Relaxed structures from a DFT study of an adatom of S on free-standing monolayer SnS (puckered)

They can include metastable forms and reference structures, such as a clean host or a free molecule. Learned potentials proposed many of the starting structures, and made any amorphous part.

A slab (S51Sn50, charge +2), relaxed in r2SCAN+rVV10:
101
Lattice="19.7938 0 0 0 21.7673 0 0 0 19" pbc="T T F"
Sn 7.904 0.039 7.09
Sn 11.837 0.041 7.097
Sn 0.026 0.138 7.134
Sn 15.761 0.144 7.129
Sn 11.852 4.341 7.129
Sn 11.741 8.732 7.149
Sn 11.81 13.049 7.121
Sn 15.892 13.034 7.119
Sn 7.841 13.079 7.142
Sn 7.914 17.347 7.081
Sn 0.013 17.353 7.09
Sn 3.93 17.43 7.122
Sn 11.888 17.446 7.094
Sn 15.831 17.369 7.078
Sn 3.962 21.738 7.078
Sn 7.899 4.362 7.184
Sn 15.806 4.444 7.162
Sn 7.894 8.694 7.205
Sn 15.593 8.941 7.166
Sn 0.025 13.006 7.154
Sn 3.924 12.999 7.17
Sn 3.984 4.614 7.271
Sn 0.099 8.598 7.289
Sn 3.979 8.704 7.306
S 17.778 2.708 7.488
S 13.967 11.152 7.512
S 9.962 15.604 7.49
S 5.894 15.667 7.548
S 5.921 20.034 7.504
S 1.941 20.061 7.542
S 9.861 20.062 7.515
S 13.877 20.099 7.51
S 17.825 20.166 7.546
S 9.89 2.615 7.59
S 13.868 2.618 7.576
S 5.863 2.707 7.614
S 9.85 6.954 7.644
S 13.77 7.1 7.593
S 1.958 11.231 7.65
S 17.833 11.316 7.609
S 9.847 11.374 7.597
S 17.81 15.642 7.561
S 1.953 15.68 7.607
S 13.872 15.703 7.556
S 1.736 2.998 7.668
S 18.314 6.395 7.664
S 5.938 6.949 7.733
S 5.905 11.308 7.655
S 2.026 6.93 7.838
Sn 19.462 4.238 8.169
S 11.892 0.425 9.649
S 3.896 0.486 9.597
S 7.888 0.454 9.632
S 11.951 13.415 9.646
S 7.931 17.799 9.611
S 3.933 17.897 9.648
S 11.888 17.921 9.61
S 15.748 0.409 9.662
S 0.089 0.477 9.67
S 7.935 4.751 9.746
S 11.887 4.787 9.665
S 15.779 4.852 9.729
S 15.909 9.05 9.686
S 7.917 9.175 9.733
S 11.82 9.214 9.69
S 0.002 13.469 9.692
S 3.93 13.492 9.698
S 15.812 13.472 9.654
S 7.906 13.567 9.672
S 15.828 17.881 9.651
S 19.788 17.864 9.666
S 3.977 4.837 9.845
S 19.77 9.105 9.802
S 3.978 9.163 9.835
Sn 17.811 19.306 9.822
Sn 9.92 15.249 10.04
Sn 5.954 19.561 10.048
Sn 9.886 2.145 10.126
Sn 5.937 2.183 10.124
Sn 13.854 2.237 10.118
Sn 13.81 6.569 10.141
Sn 13.842 10.855 10.095
Sn 1.982 15.202 10.148
Sn 13.851 15.201 10.092
Sn 17.807 15.167 10.107
Sn 5.91 15.288 10.099
Sn 9.889 19.599 10.053
Sn 2 19.739 10.101
Sn 13.815 19.78 10.081
Sn 2.002 2.229 10.216
Sn 9.91 6.491 10.177
Sn 1.966 10.886 10.205
Sn 5.961 10.917 10.207
Sn 9.862 10.938 10.158
Sn 17.816 10.87 10.154
Sn 6.019 6.513 10.278
Sn 17.71 6.562 10.266
Sn 2.091 6.622 10.405
S -0.001 4.755 10.498
Sn 17.795 1.021 11.175
S 17.835 20.346 11.922

A slab (S51Sn50, charge +2), relaxed in r2SCAN+rVV10:
101
Lattice="19.7938 0 0 0 21.7673 0 0 0 19" pbc="T T F"
Sn 0.128 0.112 7.488
Sn 15.685 0.253 7.528
Sn 15.789 4.45 7.543
Sn 0.068 17.249 7.511
Sn 11.803 0.006 7.557
Sn 7.917 4.366 7.642
Sn 11.825 4.377 7.584
Sn 0.006 8.684 7.639
Sn 11.847 8.704 7.633
Sn 15.815 8.701 7.617
Sn 0.013 12.967 7.626
Sn 15.827 12.994 7.64
Sn 3.999 17.392 7.638
Sn 7.934 17.402 7.648
Sn 7.911 21.759 7.622
Sn 4.015 0.1 7.681
Sn 3.935 4.314 7.706
Sn 19.788 4.425 7.677
Sn 7.877 8.641 7.677
Sn 3.958 8.674 7.676
Sn 3.982 13.002 7.654
Sn 7.923 13.048 7.681
Sn 11.863 13.026 7.678
Sn 15.83 17.401 7.653
Sn 11.885 17.469 7.675
S 17.882 20.199 7.737
S 13.837 2.64 8
S 17.779 2.722 8.01
S 1.979 20.132 8.028
S 13.87 20.124 8.006
S 5.942 2.637 8.134
S 9.887 2.617 8.077
S 5.885 6.866 8.128
S 9.877 6.949 8.097
S 1.992 6.953 8.129
S 13.831 6.972 8.072
S 17.804 6.954 8.071
S 1.992 11.268 8.103
S 5.966 11.305 8.138
S 9.889 11.3 8.125
S 13.836 11.286 8.1
S 17.812 11.268 8.088
S 2.013 15.616 8.074
S 5.933 15.669 8.106
S 9.936 15.713 8.115
S 13.909 15.735 8.146
S 17.809 15.663 8.058
S 9.876 20.015 8.073
S 5.916 20.062 8.104
S 1.871 2.559 8.253
Sn 17.955 19.392 9.985
S 11.878 0.434 10.107
S 15.817 0.524 10.056
S 19.671 0.643 10.132
S 11.876 4.776 10.13
S 15.807 4.801 10.101
S 0.052 17.837 10.072
S 7.945 0.433 10.167
S 3.995 0.517 10.244
S 7.931 4.78 10.195
S 19.758 4.828 10.219
S 3.971 9.122 10.216
S 7.893 9.07 10.219
S 11.862 9.11 10.183
S 15.822 9.115 10.161
S 19.789 9.094 10.184
S 0.003 13.442 10.164
S 15.842 13.447 10.181
S 3.966 13.462 10.198
S 7.942 13.528 10.217
S 11.898 13.506 10.22
S 7.917 17.85 10.187
S 3.944 17.881 10.173
S 11.942 17.964 10.197
S 3.889 4.709 10.254
S 15.958 18.068 10.26
Sn 13.808 2.231 10.547
Sn 9.901 2.181 10.612
Sn 17.606 2.44 10.557
Sn 9.913 6.513 10.639
Sn 13.813 6.534 10.607
Sn 17.772 6.578 10.617
Sn 1.98 10.838 10.646
Sn 13.845 10.838 10.639
Sn 17.802 10.833 10.632
Sn 2.004 15.148 10.619
Sn 17.833 15.144 10.602
Sn 5.951 15.227 10.647
Sn 5.969 19.588 10.638
Sn 9.889 19.601 10.627
Sn 2.074 19.674 10.561
Sn 13.775 19.884 10.565
Sn 6.045 2.185 10.675
Sn 5.965 6.496 10.665
Sn 1.933 6.568 10.669
Sn 5.941 10.846 10.673
Sn 9.879 10.818 10.656
Sn 13.867 15.176 10.663
Sn 9.908 15.264 10.651
Sn 2.237 2.421 10.782
S 18.871 21.073 11.512

A slab (S51Sn50, charge +2), relaxed in r2SCAN+rVV10:
101
Lattice="19.7938 0 0 0 21.7673 0 0 0 19" pbc="T T F"
Sn 7.902 0.005 7.527
Sn 0.233 0.086 7.518
Sn 11.695 0.163 7.537
Sn 15.654 17.407 7.487
Sn 4.104 21.756 7.497
Sn 15.653 0.231 7.563
Sn 15.885 4.318 7.586
Sn 0.041 4.367 7.558
Sn 3.946 4.379 7.552
Sn 7.79 4.51 7.575
Sn 11.717 4.552 7.619
Sn 11.929 8.637 7.639
Sn 15.86 8.68 7.637
Sn 19.754 8.702 7.625
Sn 3.816 8.802 7.645
Sn 15.823 13.022 7.645
Sn 7.94 17.347 7.611
Sn 11.812 17.396 7.586
Sn 19.732 17.462 7.563
Sn 7.757 8.872 7.678
Sn 7.965 12.975 7.673
Sn 11.9 13 7.654
Sn 19.71 13.118 7.69
Sn 3.839 13.182 7.734
Sn 4.022 17.304 7.683
S 18.208 19.657 7.706
S 13.701 20.255 7.949
S 14.15 2.305 8.024
S 2 2.577 7.966
S 17.87 2.608 7.975
S 5.911 2.683 8.024
S 9.761 2.824 8.02
S 6.006 19.99 8.008
S 2.111 20.065 7.953
S 9.86 20.066 8.015
S 10.143 6.7 8.061
S 13.906 6.947 8.079
S 17.836 6.924 8.05
S 1.923 6.98 8.092
S 5.802 7.128 8.073
S 6.12 11.08 8.104
S 9.938 11.28 8.133
S 13.897 11.285 8.104
S 17.798 11.336 8.136
S 1.888 11.446 8.144
S 5.989 15.607 8.123
S 9.926 15.619 8.072
S 13.805 15.666 8.069
S 17.728 15.86 8.051
S 2.185 15.455 8.267
Sn 17.381 19.726 9.942
S 15.6 18.057 10.035
S 0.071 0.423 10.052
S 4.018 0.423 10.051
S 7.893 0.502 10.058
S 11.728 0.629 10.087
S 0.003 4.7 10.121
S 3.904 4.785 10.096
S 15.891 4.752 10.13
S 7.781 4.949 10.132
S 7.957 17.815 10.145
S 11.829 17.925 10.107
S 16.209 0.062 10.185
S 12.147 4.481 10.165
S 8.128 8.866 10.223
S 11.933 9.1 10.186
S 15.861 9.074 10.187
S 19.751 9.134 10.171
S 3.84 9.242 10.202
S 7.976 13.466 10.214
S 11.915 13.457 10.2
S 15.846 13.549 10.18
S 19.711 13.577 10.245
S 0.411 17.701 10.21
S 4.073 17.888 10.186
S 4.165 13.246 10.29
Sn 2.059 2.165 10.516
Sn 18.005 2.216 10.508
Sn 2.239 19.744 10.517
Sn 13.582 19.83 10.492
Sn 5.939 2.207 10.555
Sn 9.746 2.323 10.556
Sn 13.675 2.366 10.553
Sn 13.918 6.444 10.613
Sn 1.939 6.48 10.613
Sn 17.836 6.488 10.59
Sn 5.792 6.603 10.608
Sn 9.732 6.677 10.596
Sn 13.893 10.817 10.642
Sn 5.831 10.923 10.638
Sn 9.938 15.208 10.622
Sn 13.826 15.207 10.616
Sn 17.757 15.316 10.601
Sn 6.042 19.602 10.568
Sn 9.836 19.625 10.558
Sn 9.956 10.779 10.664
Sn 17.782 10.838 10.669
Sn 1.852 10.9 10.677
Sn 6.04 15.181 10.664
Sn 2.068 15.029 10.781
S 18.952 18.734 11.513

A slab (S51Sn50), relaxed in r2SCAN+rVV10:
101
Lattice="19.7938 0 0 0 21.7673 0 0 0 19" pbc="T T F"
Sn 0.06 0.136 7.107
Sn 15.781 0.136 7.109
Sn 3.951 4.364 7.17
Sn 7.92 4.356 7.175
Sn 11.888 4.365 7.173
Sn 3.938 8.694 7.206
Sn 7.92 8.706 7.203
Sn 11.901 8.694 7.207
Sn 15.851 8.654 7.223
Sn 19.783 8.654 7.222
Sn -0.001 13.034 7.221
Sn 15.841 13.035 7.222
Sn 3.955 13.064 7.215
Sn 7.92 13.102 7.216
Sn 11.886 13.064 7.215
Sn 0.006 17.426 7.209
Sn 7.921 17.4 7.184
Sn 15.835 17.427 7.21
Sn 3.956 17.454 7.215
Sn 11.884 17.456 7.214
Sn 3.99 21.757 7.162
Sn 7.92 21.761 7.173
Sn 11.85 21.759 7.163
Sn 15.966 4.204 7.281
Sn 19.666 4.204 7.279
S 1.987 2.599 7.61
S 5.941 2.627 7.606
S 9.899 2.627 7.606
S 13.851 2.6 7.612
S 1.98 6.952 7.64
S 5.939 6.971 7.623
S 9.901 6.971 7.624
S 13.859 6.952 7.641
S 1.98 11.321 7.65
S 5.937 11.358 7.638
S 9.904 11.358 7.638
S 5.926 15.684 7.63
S 9.917 15.685 7.63
S 5.954 20.018 7.616
S 9.886 20.019 7.616
S 1.994 20.053 7.589
S 13.845 20.053 7.589
S 17.816 20.171 7.585
S 17.817 6.935 7.689
S 13.861 11.321 7.65
S 17.816 11.314 7.659
S 1.944 15.728 7.67
S 13.897 15.73 7.671
S 17.817 15.708 7.661
S 17.816 2.462 7.919
S 0.177 0.36 9.624
S 15.664 0.359 9.627
S 3.984 0.439 9.696
S 7.92 0.449 9.698
S 11.855 0.439 9.697
S 3.957 4.773 9.702
S 7.92 4.791 9.71
S 11.882 4.774 9.705
S 3.974 9.151 9.733
S 7.92 9.155 9.731
S 11.866 9.151 9.734
S 3.947 13.529 9.747
S 7.921 13.542 9.744
S 11.894 13.529 9.747
S 7.921 17.841 9.715
S 3.948 17.893 9.73
S 11.892 17.894 9.73
S 0.014 4.748 9.792
S 15.825 4.748 9.793
S 0.008 9.127 9.751
S 15.832 9.127 9.752
S 0.004 13.491 9.753
S 15.836 13.492 9.754
S 15.861 17.95 9.777
S 19.774 17.948 9.775
Sn 17.817 19.444 9.916
Sn 2.012 2.205 10.143
Sn 5.955 2.184 10.135
Sn 9.884 2.184 10.136
Sn 13.828 2.204 10.144
Sn 5.929 6.513 10.149
Sn 17.817 6.444 10.223
Sn 1.954 6.492 10.171
Sn 9.91 6.513 10.15
Sn 13.885 6.492 10.172
Sn 17.817 10.84 10.188
Sn 1.982 10.857 10.179
Sn 5.941 10.886 10.163
Sn 9.899 10.886 10.164
Sn 13.859 10.856 10.18
Sn 1.991 15.222 10.192
Sn 13.85 15.222 10.192
Sn 17.818 15.189 10.186
Sn 5.941 15.281 10.163
Sn 9.9 15.28 10.163
Sn 5.942 19.582 10.153
Sn 9.897 19.584 10.154
Sn 2.006 19.78 10.158
Sn 13.831 19.78 10.157
Sn 17.818 1.374 10.747
S 17.822 20.673 11.893

A slab (S51Sn50), relaxed in r2SCAN+rVV10:
101
Lattice="19.7938 0 0 0 21.7673 0 0 0 19" pbc="T T F"
Sn 0.058 4.494 7.107
Sn 15.777 4.493 7.107
Sn 0 0.019 7.225
Sn 3.951 0.045 7.222
Sn 11.884 0.045 7.222
Sn 15.834 0.019 7.224
Sn 3.989 4.344 7.159
Sn 7.917 4.346 7.165
Sn 11.846 4.345 7.159
Sn 3.949 8.727 7.161
Sn 7.918 8.716 7.163
Sn 11.887 8.725 7.162
Sn 15.853 13.012 7.234
Sn 19.776 13.013 7.233
Sn 3.933 13.055 7.208
Sn 7.918 13.068 7.2
Sn 11.902 13.055 7.209
Sn 3.948 17.422 7.225
Sn 11.887 17.421 7.226
Sn 15.839 17.392 7.239
Sn 19.789 17.392 7.239
Sn 7.918 17.461 7.224
Sn 7.918 21.751 7.187
Sn 15.963 8.563 7.284
Sn 19.667 8.563 7.284
S 1.993 2.643 7.591
S 5.953 2.604 7.614
S 9.882 2.605 7.614
S 13.842 2.643 7.592
S 17.815 2.766 7.592
S 1.989 6.961 7.607
S 5.937 6.989 7.594
S 9.898 6.989 7.594
S 13.848 6.96 7.608
S 1.975 11.311 7.642
S 5.936 11.334 7.618
S 9.9 11.334 7.618
S 13.86 11.311 7.643
S 5.933 15.717 7.644
S 9.903 15.717 7.644
S 5.919 20.039 7.636
S 9.917 20.039 7.636
S 17.815 11.289 7.703
S 1.974 15.677 7.664
S 13.861 15.676 7.664
S 17.814 15.672 7.677
S 1.938 20.088 7.685
S 13.896 20.088 7.686
S 17.814 20.066 7.678
S 17.815 6.818 7.925
S 0.181 4.727 9.624
S 15.656 4.727 9.624
S 7.918 0.427 9.715
S 3.946 0.489 9.736
S 11.889 0.489 9.737
S 3.988 4.797 9.691
S 7.917 4.812 9.687
S 11.848 4.798 9.691
S 3.958 9.134 9.694
S 7.918 9.15 9.698
S 11.878 9.133 9.694
S 3.971 13.505 9.737
S 7.918 13.511 9.729
S 11.864 13.504 9.737
S 15.858 0.548 9.789
S 19.77 0.548 9.789
S 0.016 9.103 9.796
S 15.821 9.103 9.796
S 0.006 13.481 9.764
S 15.829 13.48 9.764
S 0.001 17.848 9.771
S 15.833 17.848 9.771
S 3.944 17.885 9.757
S 7.917 17.899 9.753
S 11.891 17.884 9.757
Sn 17.814 2.046 9.927
Sn 5.956 6.548 10.125
Sn 9.879 6.548 10.125
Sn 2.019 6.567 10.14
Sn 13.817 6.567 10.141
Sn 5.929 10.872 10.144
Sn 9.906 10.871 10.144
Sn 5.943 2.174 10.153
Sn 9.892 2.175 10.153
Sn 2.005 2.379 10.16
Sn 13.83 2.379 10.161
Sn 1.956 10.849 10.173
Sn 13.879 10.849 10.173
Sn 17.815 10.793 10.234
Sn 1.98 15.209 10.191
Sn 5.939 15.24 10.168
Sn 9.897 15.24 10.168
Sn 13.855 15.208 10.192
Sn 17.814 15.193 10.205
Sn 17.814 19.547 10.202
Sn 1.989 19.579 10.205
Sn 5.937 19.639 10.169
Sn 9.898 19.639 10.17
Sn 13.846 19.579 10.206
Sn 17.815 5.761 10.721
S 17.815 3.29 11.893

A slab (S51Sn50), relaxed in r2SCAN+rVV10:
101
Lattice="19.7938 0 0 0 21.7673 0 0 0 19" pbc="T T F"
Sn 7.92 8.694 7.444
Sn 11.873 8.693 7.444
Sn 7.925 13.027 7.435
Sn 11.868 13.026 7.435
Sn 3.986 4.361 7.544
Sn 15.807 4.36 7.543
Sn 0 8.729 7.496
Sn 3.971 8.711 7.475
Sn 15.822 8.711 7.475
Sn 3.946 13.072 7.511
Sn 15.847 13.072 7.51
Sn 7.917 4.304 7.559
Sn 11.876 4.305 7.558
Sn 0 4.423 7.578
Sn 0 13.102 7.561
Sn 3.973 17.376 7.645
Sn 7.917 17.424 7.575
Sn 11.876 17.424 7.575
Sn 15.82 17.376 7.645
Sn 0 21.555 7.674
Sn 7.884 21.756 7.681
Sn 11.909 21.755 7.681
Sn 3.893 0.017 7.837
Sn 15.9 0.018 7.836
S 9.897 11.249 7.843
Sn -0.001 17.481 7.849
S 1.985 6.989 7.94
S 5.931 6.962 7.927
S 9.896 6.969 7.896
S 13.862 6.962 7.927
S 17.808 6.989 7.94
S 1.969 11.333 7.941
S 5.922 11.33 7.883
S 13.871 11.329 7.882
S 17.824 11.333 7.94
S 5.974 15.629 7.93
S 13.82 15.629 7.93
S 9.897 15.703 7.943
S 9.896 2.583 8.042
S 5.931 2.595 8.071
S 13.861 2.595 8.07
S 1.979 2.698 8.066
S 17.815 2.698 8.067
S 1.948 15.693 8.097
S 17.845 15.692 8.097
S 9.896 20.036 8.078
S 5.877 20.052 8.156
S 13.917 20.052 8.156
S 1.94 20.053 8.496
S 17.853 20.053 8.494
S -0.001 0.919 10.034
S 7.908 9.15 9.967
S 11.885 9.149 9.967
S 0 9.156 10.028
S 3.972 9.169 9.999
S 15.821 9.169 9.999
S 7.946 13.423 9.957
S 11.847 13.423 9.957
S 3.98 13.463 10.047
S 15.813 13.462 10.046
S 0 4.915 10.099
S 3.965 4.856 10.067
S 7.932 4.852 10.062
S 11.861 4.852 10.062
S 15.828 4.856 10.066
S -0.001 13.457 10.107
S 7.931 17.802 10.123
S 11.863 17.802 10.123
S 7.925 0.446 10.207
S 11.868 0.446 10.206
S 4.084 17.622 10.167
S 15.71 17.623 10.166
S 3.946 0.58 10.334
S 15.846 0.58 10.333
Sn 9.896 6.603 10.445
Sn 5.957 10.91 10.424
Sn 9.897 10.907 10.389
Sn 13.836 10.909 10.423
S -0.001 17.728 10.434
Sn 1.995 6.649 10.482
Sn 5.982 6.609 10.467
Sn 13.81 6.609 10.467
Sn 17.798 6.649 10.482
Sn 1.991 10.896 10.467
Sn 17.802 10.896 10.466
Sn 9.896 15.133 10.46
Sn 5.944 15.225 10.476
Sn 13.849 15.224 10.475
Sn 6.003 2.232 10.624
Sn 9.897 2.185 10.586
Sn 13.79 2.232 10.623
Sn 2.16 2.524 10.627
Sn 17.632 2.525 10.627
Sn 2.003 15.164 10.607
Sn 17.789 15.164 10.606
Sn 5.926 19.441 10.646
Sn 13.867 19.442 10.646
Sn 9.897 19.541 10.589
Sn 1.986 19.438 10.999
Sn 17.806 19.438 10.998
S 0.002 21.327 11.565

A slab (S51Sn50), relaxed in r2SCAN+rVV10:
101
Lattice="19.7938 0 0 0 21.7673 0 0 0 19" pbc="T T F"
Sn 0.06 0.133 7.107
Sn 15.777 0.134 7.107
Sn 3.95 4.367 7.166
Sn 7.918 4.357 7.166
Sn 11.886 4.367 7.166
Sn 19.776 8.65 7.243
Sn 3.933 8.692 7.215
Sn 7.918 8.706 7.205
Sn 11.904 8.692 7.216
Sn 15.855 8.65 7.243
Sn 15.841 13.027 7.243
Sn 19.79 13.027 7.243
Sn 3.947 13.056 7.227
Sn 7.918 13.096 7.225
Sn 11.89 13.057 7.227
Sn 0.001 17.423 7.221
Sn 3.952 17.446 7.217
Sn 7.918 17.385 7.18
Sn 11.885 17.446 7.217
Sn 15.836 17.423 7.221
Sn 3.99 21.751 7.156
Sn 7.918 21.753 7.16
Sn 11.847 21.751 7.156
Sn 15.963 4.202 7.291
Sn 19.667 4.202 7.291
S 1.989 2.601 7.611
S 5.938 2.63 7.595
S 9.897 2.629 7.595
S 13.847 2.601 7.611
S 5.936 6.973 7.626
S 9.9 6.973 7.626
S 5.932 11.353 7.648
S 9.906 11.353 7.648
S 5.92 15.673 7.632
S 9.917 15.673 7.632
S 1.994 20.048 7.588
S 5.954 20.01 7.607
S 9.883 20.011 7.607
S 13.842 20.048 7.588
S 17.815 20.174 7.588
S 1.974 6.948 7.651
S 13.862 6.948 7.65
S 17.815 6.926 7.715
S 1.974 11.312 7.67
S 13.863 11.312 7.67
S 17.815 11.307 7.685
S 1.939 15.724 7.684
S 13.898 15.725 7.683
S 17.816 15.703 7.678
S 17.815 2.454 7.926
S 0.181 0.363 9.624
S 15.655 0.362 9.624
S 3.989 0.434 9.688
S 7.918 0.448 9.682
S 11.847 0.434 9.688
S 3.959 4.771 9.7
S 7.918 4.787 9.702
S 11.877 4.771 9.7
S 3.971 9.142 9.744
S 11.866 9.142 9.744
S 7.918 9.151 9.734
S 7.918 17.832 9.708
S 3.949 17.892 9.731
S 11.888 17.892 9.731
S 0.015 4.737 9.805
S 15.82 4.737 9.805
S 0.006 9.119 9.774
S 15.83 9.119 9.773
S 0.003 13.488 9.774
S 3.944 13.525 9.757
S 7.919 13.536 9.753
S 11.893 13.525 9.758
S 15.835 13.488 9.774
S 15.859 17.955 9.785
S 19.771 17.955 9.785
Sn 17.815 19.453 9.924
Sn 2.021 2.202 10.142
Sn 5.957 2.183 10.124
Sn 9.878 2.183 10.124
Sn 13.815 2.202 10.143
Sn 5.944 19.579 10.146
Sn 9.892 19.579 10.146
Sn 17.815 6.427 10.245
Sn 1.957 6.484 10.181
Sn 5.93 6.509 10.151
Sn 9.906 6.509 10.151
Sn 13.879 6.485 10.18
Sn 1.981 10.847 10.199
Sn 13.856 10.847 10.198
Sn 17.815 10.832 10.213
Sn 5.939 10.879 10.173
Sn 9.898 10.879 10.173
Sn 1.99 15.22 10.206
Sn 13.847 15.22 10.205
Sn 17.816 15.187 10.203
Sn 5.938 15.278 10.167
Sn 9.899 15.278 10.167
Sn 2.007 19.781 10.158
Sn 13.829 19.782 10.158
Sn 17.815 1.397 10.722
S 17.815 20.691 11.893

A slab (S51Sn50, charge +1, net moment 1 μB), relaxed in r2SCAN+rVV10:
101
Lattice="19.7938 0 0 0 21.7673 0 0 0 19" pbc="T T F"
Sn 15.791 4.395 7.536
Sn 0.001 8.717 7.547
Sn 7.917 8.674 7.546
Sn 11.862 8.693 7.527
Sn 15.813 8.707 7.533
Sn 7.929 13.038 7.543
Sn 11.869 13.03 7.54
Sn 11.862 -0.002 7.626
Sn 7.917 4.326 7.593
Sn 11.861 4.322 7.586
Sn 3.983 4.355 7.586
Sn 19.788 4.443 7.6
Sn 3.973 8.703 7.557
Sn 0.004 13.047 7.591
Sn 3.961 13.044 7.579
Sn 15.839 13.036 7.563
Sn 3.985 17.366 7.635
Sn 7.923 17.413 7.605
Sn 11.881 17.442 7.611
Sn 15.831 17.393 7.631
Sn 0.091 21.701 7.555
Sn 15.819 0.125 7.698
Sn 0.029 17.407 7.749
Sn 7.89 21.754 7.66
Sn 3.938 0.047 7.795
S 17.795 2.717 8.04
S 5.926 6.94 8.016
S 1.989 6.977 8.007
S 9.896 6.95 7.987
S 13.846 6.965 7.994
S 17.804 6.98 7.987
S 1.977 11.307 8.013
S 5.942 11.32 7.993
S 9.903 11.279 7.974
S 13.856 11.313 7.978
S 17.819 11.302 8.004
S 5.96 15.632 8
S 9.913 15.708 8.018
S 13.864 15.676 8.013
S 5.936 2.607 8.096
S 9.89 2.595 8.062
S 13.863 2.595 8.056
S 1.956 2.677 8.103
S 1.968 15.658 8.102
S 17.83 15.691 8.092
S 9.886 20.024 8.076
S 5.887 20.051 8.14
S 13.897 20.088 8.082
S 17.887 20.12 8.126
S 1.942 20.09 8.368
S 19.742 0.896 10.008
S 3.941 4.809 10.125
S 7.932 4.82 10.119
S 11.875 4.804 10.109
S 15.82 4.838 10.073
S 19.778 4.883 10.133
S 3.972 9.149 10.09
S 7.912 9.121 10.079
S 11.878 9.13 10.063
S 15.821 9.144 10.067
S 19.792 9.127 10.088
S 3.975 13.459 10.121
S 7.947 13.468 10.072
S 11.874 13.47 10.074
S 15.822 13.452 10.101
S 19.79 13.451 10.137
S 7.929 0.433 10.194
S 11.868 0.436 10.166
S 15.873 0.521 10.229
S 4.035 17.703 10.162
S 7.921 17.818 10.152
S 15.782 17.809 10.186
S 11.896 17.864 10.151
S 3.952 0.569 10.312
S 19.775 17.788 10.341
Sn 1.972 6.625 10.547
Sn 9.907 6.554 10.534
Sn 13.809 6.576 10.533
Sn 17.789 6.629 10.531
Sn 1.986 10.868 10.545
Sn 5.954 10.881 10.531
Sn 9.895 10.866 10.512
Sn 13.842 10.875 10.519
Sn 17.802 10.867 10.537
Sn 5.951 15.222 10.547
Sn 9.897 15.195 10.546
Sn 13.846 15.193 10.544
Sn 17.819 19.473 10.53
Sn 6.019 2.212 10.648
Sn 9.894 2.176 10.603
Sn 13.804 2.196 10.602
Sn 17.606 2.527 10.601
Sn 5.983 6.565 10.553
Sn 2.006 15.148 10.621
Sn 17.803 15.15 10.612
Sn 5.937 19.493 10.645
Sn 9.89 19.567 10.604
Sn 13.823 19.618 10.605
Sn 2.197 2.533 10.654
Sn 2.03 19.465 10.873
S 19.578 21.259 11.473

A slab (S51Sn50, charge +1, net moment 1 μB), relaxed in r2SCAN+rVV10:
101
Lattice="19.7938 0 0 0 21.7673 0 0 0 19" pbc="T T F"
Sn 0.205 4.228 7.068
Sn 4.018 8.718 7.141
Sn 0.041 0.068 7.249
Sn 11.814 4.356 7.229
Sn 15.762 4.454 7.194
Sn 15.89 8.642 7.211
Sn 0.012 8.673 7.177
Sn 7.918 8.693 7.192
Sn 11.867 8.656 7.203
Sn 0.007 13.029 7.183
Sn 11.902 13.038 7.197
Sn 15.841 13.014 7.18
Sn 3.974 13.063 7.205
Sn 7.942 13.059 7.211
Sn 0.006 17.397 7.227
Sn 11.881 17.413 7.22
Sn 15.838 17.404 7.204
Sn 11.851 0.042 7.309
Sn 3.939 4.238 7.347
Sn 7.851 4.293 7.321
Sn 3.961 17.449 7.284
Sn 7.92 17.445 7.266
Sn 15.799 21.764 7.251
Sn 7.909 0.052 7.37
S 17.827 2.69 7.616
S 9.875 6.921 7.643
S 13.875 6.912 7.641
S 2.039 6.988 7.57
S 1.994 11.313 7.61
S 5.96 11.331 7.636
S 9.923 11.317 7.629
S 13.871 11.273 7.611
S 17.82 11.291 7.617
S 9.9 15.689 7.633
S 13.867 15.68 7.626
S 17.825 15.674 7.615
S 13.831 2.666 7.681
S 17.859 6.893 7.66
S 5.964 6.978 7.659
S 1.989 15.685 7.663
S 5.927 15.71 7.678
S 5.88 20.13 7.748
S 9.891 20.064 7.731
S 13.856 20.069 7.728
S 17.822 20.106 7.695
Sn 3.936 0.16 7.757
S 9.856 2.611 7.754
S 1.999 20.15 7.759
S 2.021 2.531 7.931
S 5.871 2.489 7.879
S 0.171 4.853 9.546
S 15.853 4.74 9.73
S 0.015 9.127 9.707
S 3.97 9.148 9.686
S 11.896 9.097 9.731
S 15.865 9.082 9.742
S 7.95 9.162 9.726
S 0.001 13.469 9.719
S 3.966 13.488 9.743
S 7.93 13.495 9.747
S 11.892 13.494 9.727
S 15.844 13.472 9.712
S 15.842 17.824 9.746
S 11.874 0.499 9.841
S 15.748 0.515 9.847
S 19.695 0.501 9.799
S 7.889 4.797 9.825
S 11.865 4.81 9.766
S 3.993 4.86 9.837
S 11.884 17.825 9.765
S 19.786 17.843 9.76
S 3.928 17.901 9.835
S 7.911 17.862 9.79
S 7.928 0.415 9.92
Sn 17.693 1.967 9.95
Sn 2.096 6.668 10.117
Sn 13.885 10.836 10.144
Sn 1.984 10.878 10.145
S 3.993 0.325 10.212
Sn 13.724 2.358 10.234
Sn 17.861 6.409 10.199
Sn 9.862 6.549 10.187
Sn 13.867 6.532 10.184
Sn 5.95 6.583 10.209
Sn 5.96 10.885 10.167
Sn 9.929 10.878 10.164
Sn 17.835 10.85 10.155
Sn 1.976 15.197 10.189
Sn 5.951 15.224 10.201
Sn 9.909 15.238 10.17
Sn 13.87 15.21 10.162
Sn 17.817 15.2 10.151
Sn 13.837 19.51 10.243
Sn 17.81 19.532 10.219
Sn 9.868 2.187 10.303
Sn 1.962 19.578 10.294
Sn 9.874 19.559 10.255
Sn 5.891 19.673 10.301
Sn 5.895 2.099 10.449
Sn 1.134 2.65 10.83
S 18.426 2.937 11.932
